Relaxed structures: Imm2 Cu2SnTe3(010) on I4/mmm MoSi2(101)

2 cells of Cu2SnTe3(010) on 4 of MoSi2(101), with [100] along [11-1]; the film is strained by +3.8% and −0.9% in the plane and −0.5% along its normal. The learned potential PET-MAD placed the film on the substrate, for up to three pairs of terminations. DFT then relaxed up to 6 Å on each side of the interface, with the rest of the substrate held and the rest of the film rigid, and the same atoms of each slab alone.

The interface (8 Cu, 16 Mo, 32 Si, 4 Sn and 12 Te atoms), relaxed in r2SCAN+rVV10:
72
Lattice="-1.599 4.2231 0 -11.1927 -4.2231 0 0 0 38.4" pbc="T T F"
Si -9.593 -1.147 7.59
Si -6.395 -1.147 7.59
Si -3.197 -1.147 7.59
Si -1.598 3.076 7.59
Mo -9.592 -3.581 8.486
Mo -7.993 0.642 8.486
Mo -4.795 0.642 8.486
Mo -1.597 0.642 8.486
Si -11.191 -1.813 9.392
Si -7.993 -1.813 9.392
Si -6.394 2.41 9.392
Si -3.196 2.41 9.392
Si -11.192 -4.218 10.365
Si -9.593 0.005 10.365
Si -6.396 0.005 10.365
Si -3.198 0.005 10.365
Mo -9.594 -2.428 11.387
Mo -7.995 1.795 11.387
Mo -4.797 1.795 11.387
Mo -1.599 1.795 11.387
Si -11.193 -0.625 12.357
Si -7.995 -0.625 12.357
Si -4.797 -0.625 12.357
Si -3.198 3.598 12.357
Si -11.202 -3.028 13.34
Si -9.595 1.201 13.337
Si -6.396 1.199 13.338
Si -3.199 1.194 13.342
Mo -9.592 -1.225 14.321
Mo -6.396 -1.223 14.314
Mo -4.793 2.99 14.318
Mo -1.604 2.995 14.312
Si -11.204 0.563 15.308
Si -8.003 0.564 15.328
Si -4.777 0.576 15.337
Si -1.61 0.561 15.34
Si -11.178 -1.834 16.279
Si -8.013 -1.848 16.315
Si -6.415 2.404 16.251
Si -3.192 2.382 16.349
Mo -9.603 -0.055 17.232
Mo -6.404 -0.07 17.226
Mo -1.599 4.165 17.216
Mo -3.214 -0.048 17.253
Si -9.621 -2.61 18.123
Si -7.95 1.707 18.093
Si -4.895 1.719 18.114
Si -1.475 1.721 18.14
Cu -2.125 3.297 19.73
Cu -6.513 -1.025 19.843
Te -9.169 -0.838 19.89
Te -3.357 0.867 19.977
Sn -11.114 -1.595 21.948
Sn -5.67 0.527 21.939
Te -6.53 -2.252 22.22
Te -0.78 -0.123 22.169
Cu -2.216 -0.68 24.299
Te -4.182 0.995 24.302
Cu -7.867 -2.765 24.389
Te -9.774 -1.075 24.37
Te -6.15 -2.135 26.169
Te -0.554 -0.024 26.169
Cu -11.351 -1.684 26.28
Cu -5.754 0.427 26.28
Sn -7.6 -2.684 28.488
Te -10.059 -1.198 28.47
Sn -2.003 -0.573 28.488
Te -4.462 0.913 28.47
Cu -11.799 -1.866 30.188
Cu -6.203 0.245 30.188
Te -6.303 -2.204 30.856
Te -0.706 -0.093 30.856

The strained slab of Imm2 Cu2SnTe3(010) alone (8 Cu, 4 Sn and 12 Te atoms), relaxed in r2SCAN+rVV10:
24
Lattice="-1.599 4.2231 0 -11.1927 -4.2231 0 0 0 25.6" pbc="T T F"
Te -9.91 -1.207 7.225
Te -4.313 0.905 7.225
Cu -8.223 -2.983 7.89
Cu -2.626 -0.871 7.89
Te -6.495 -2.328 9.605
Sn -11.213 -1.694 9.596
Te -0.898 -0.216 9.605
Sn -5.617 0.418 9.595
Cu -7.778 -2.808 11.794
Cu -2.181 -0.696 11.794
Te -9.763 -1.145 11.912
Te -4.167 0.966 11.912
Te -6.173 -2.203 13.711
Te -0.577 -0.091 13.711
Cu -11.373 -1.752 13.821
Cu -5.777 0.36 13.821
Sn -7.622 -2.751 16.029
Te -10.081 -1.266 16.011
Sn -2.026 -0.64 16.029
Te -4.485 0.846 16.011
Cu -11.822 -1.934 17.729
Cu -6.225 0.178 17.729
Te -6.325 -2.272 18.397
Te -0.729 -0.16 18.397
